Relaxed surfaces of YZnNi4 (P-6m2)

Miller indices refer to the conventional cell with roughly a = 5.0 Å, c = 3.9 Å. A slab's termination, or an adsorbate's site, needn't be the most stable one. Unless it was free, the lattice is the bulk crystal's, which may come from another functional.

A (10-10) slab (8 Ni, 2 Y and 2 Zn atoms), relaxed in RPBE with the first 6 atoms held:
12
Lattice="3.9895 0 0 0 5.0374 0 0 0 22.5709" pbc="T T F"
Zn 0 2.519 6.348
Ni 1.995 1.3 7.275
Ni 1.995 3.737 7.275
Ni 0 0 7.731
Ni 1.995 0 9.287
Y 0 2.519 9.308
Zn 0 0 10.729
Ni 1.995 1.256 11.56
Ni 1.995 3.782 11.56
Ni 0 2.519 12.269
Y 0 0 13.575
Ni 1.995 2.519 13.625

A (10-10) slab with H added as an adsorbate (1 H, 16 Ni, 4 Y and 4 Zn atoms), relaxed in RPBE with the first 12 atoms held:
25
Lattice="3.9895 5.0374 0 -3.9895 5.0374 0 0 0 22.5709" pbc="T T F"
Zn 0 2.519 6.348
Zn 0 7.556 6.348
Ni -1.995 3.737 7.275
Ni 1.995 3.737 7.275
Ni -1.995 6.338 7.275
Ni 1.995 6.338 7.275
Ni 0 0 7.731
Ni 0 5.037 7.731
Y 0 2.519 9.308
Ni -1.995 5.037 9.287
Ni 1.995 5.037 9.287
Y 0 7.556 9.308
Zn 0.014 5.039 10.739
Zn 3.975 5.039 10.739
Ni -1.995 3.729 11.469
Ni 1.995 3.747 11.558
Ni -1.995 6.253 11.566
Ni 1.995 6.259 11.671
Ni 0.002 2.466 12.239
Ni -0.002 7.503 12.239
Y -3.894 4.933 13.596
Y -0.095 4.933 13.596
Ni -1.995 7.555 13.613
Ni -1.995 2.71 13.657
H -1.995 3.964 14.709

A (10-10) slab with H added as an adsorbate (1 H, 16 Ni, 4 Y and 4 Zn atoms), relaxed in RPBE with the first 12 atoms held:
25
Lattice="3.9895 5.0374 0 -3.9895 5.0374 0 0 0 22.5709" pbc="T T F"
Zn 0 2.519 6.348
Zn 0 7.556 6.348
Ni -1.995 3.737 7.275
Ni 1.995 3.737 7.275
Ni -1.995 6.338 7.275
Ni 1.995 6.338 7.275
Ni 0 0 7.731
Ni 0 5.037 7.731
Y 0 2.519 9.308
Ni -1.995 5.037 9.287
Ni 1.995 5.037 9.287
Y 0 7.556 9.308
Zn 0 0.028 10.727
Zn 0 5.01 10.727
Ni -2.036 3.782 11.551
Ni 2.035 3.783 11.553
Ni -1.955 6.292 11.553
Ni 1.953 6.293 11.551
Ni 0.006 2.519 12.158
Ni 0.003 7.556 12.41
Y -0.009 0.028 13.571
Ni -1.854 2.519 13.65
Ni 1.876 2.519 13.645
Y -0.009 5.009 13.571
H -0.098 2.519 14.043

A (10-10) slab with H added as an adsorbate (1 H, 16 Ni, 4 Y and 4 Zn atoms), relaxed in RPBE with the first 12 atoms held:
25
Lattice="3.9895 5.0374 0 -3.9895 5.0374 0 0 0 22.5709" pbc="T T F"
Zn 0 2.519 6.348
Zn 0 7.556 6.348
Ni -1.995 3.737 7.275
Ni 1.995 3.737 7.275
Ni -1.995 6.338 7.275
Ni 1.995 6.338 7.275
Ni 0 0 7.731
Ni 0 5.037 7.731
Y 0 2.519 9.308
Ni -1.995 5.037 9.287
Ni 1.995 5.037 9.287
Y 0 7.556 9.308
Zn 0.001 0.014 10.744
Zn 0.001 5.023 10.744
Ni -2.018 3.79 11.564
Ni 2.027 3.779 11.556
Ni -1.963 6.295 11.556
Ni 1.972 6.284 11.564
Ni -0.015 2.519 12.157
Ni -0.016 7.556 12.333
Ni -1.975 2.519 13.611
Y 0.106 4.912 13.604
Y -3.884 5.163 13.604
Ni 1.893 2.519 13.657
H 0.962 2.519 14.908

A (10-10) slab with N added as an adsorbate (1 N, 16 Ni, 4 Y and 4 Zn atoms), relaxed in RPBE with the first 12 atoms held:
25
Lattice="3.9895 5.0374 0 -3.9895 5.0374 0 0 0 22.5709" pbc="T T F"
Zn 0 2.519 6.348
Zn 0 7.556 6.348
Ni -1.995 3.737 7.275
Ni 1.995 3.737 7.275
Ni -1.995 6.338 7.275
Ni 1.995 6.338 7.275
Ni 0 0 7.731
Ni 0 5.037 7.731
Y 0 2.519 9.308
Ni -1.995 5.037 9.287
Ni 1.995 5.037 9.287
Y 0 7.556 9.308
Zn 0 0.036 10.753
Zn 0 5.001 10.753
Ni -2.056 3.773 11.553
Ni 2.056 3.773 11.553
Ni -1.933 6.302 11.553
Ni 1.933 6.302 11.553
Ni 0 2.517 12.063
Ni 0 7.556 12.454
Y 0 0.145 13.641
Y 0 4.892 13.64
Ni -1.824 2.519 13.67
Ni 1.824 2.519 13.67
N 0 2.52 14.154

A (10-10) slab with N added as an adsorbate (1 N, 16 Ni, 4 Y and 4 Zn atoms), relaxed in RPBE with the first 12 atoms held:
25
Lattice="3.9895 5.0374 0 -3.9895 5.0374 0 0 0 22.5709" pbc="T T F"
Zn 0 2.519 6.348
Zn 0 7.556 6.348
Ni -1.995 3.737 7.275
Ni 1.995 3.737 7.275
Ni -1.995 6.338 7.275
Ni 1.995 6.338 7.275
Ni 0 0 7.731
Ni 0 5.037 7.731
Y 0 2.519 9.308
Ni -1.995 5.037 9.287
Ni 1.995 5.037 9.287
Y 0 7.556 9.308
Zn -0.004 0.008 10.79
Zn 0.004 5.046 10.79
Ni -1.995 3.744 11.447
Ni 1.995 3.776 11.523
Ni -1.995 6.325 11.511
Ni 1.995 6.301 11.566
Ni 0.001 2.484 12.213
Ni -0.001 7.521 12.213
Ni 1.995 2.617 13.57
Ni -1.995 2.67 13.624
Y -3.845 5.015 13.74
Y -0.144 5.015 13.74
N -1.995 4.198 14.569
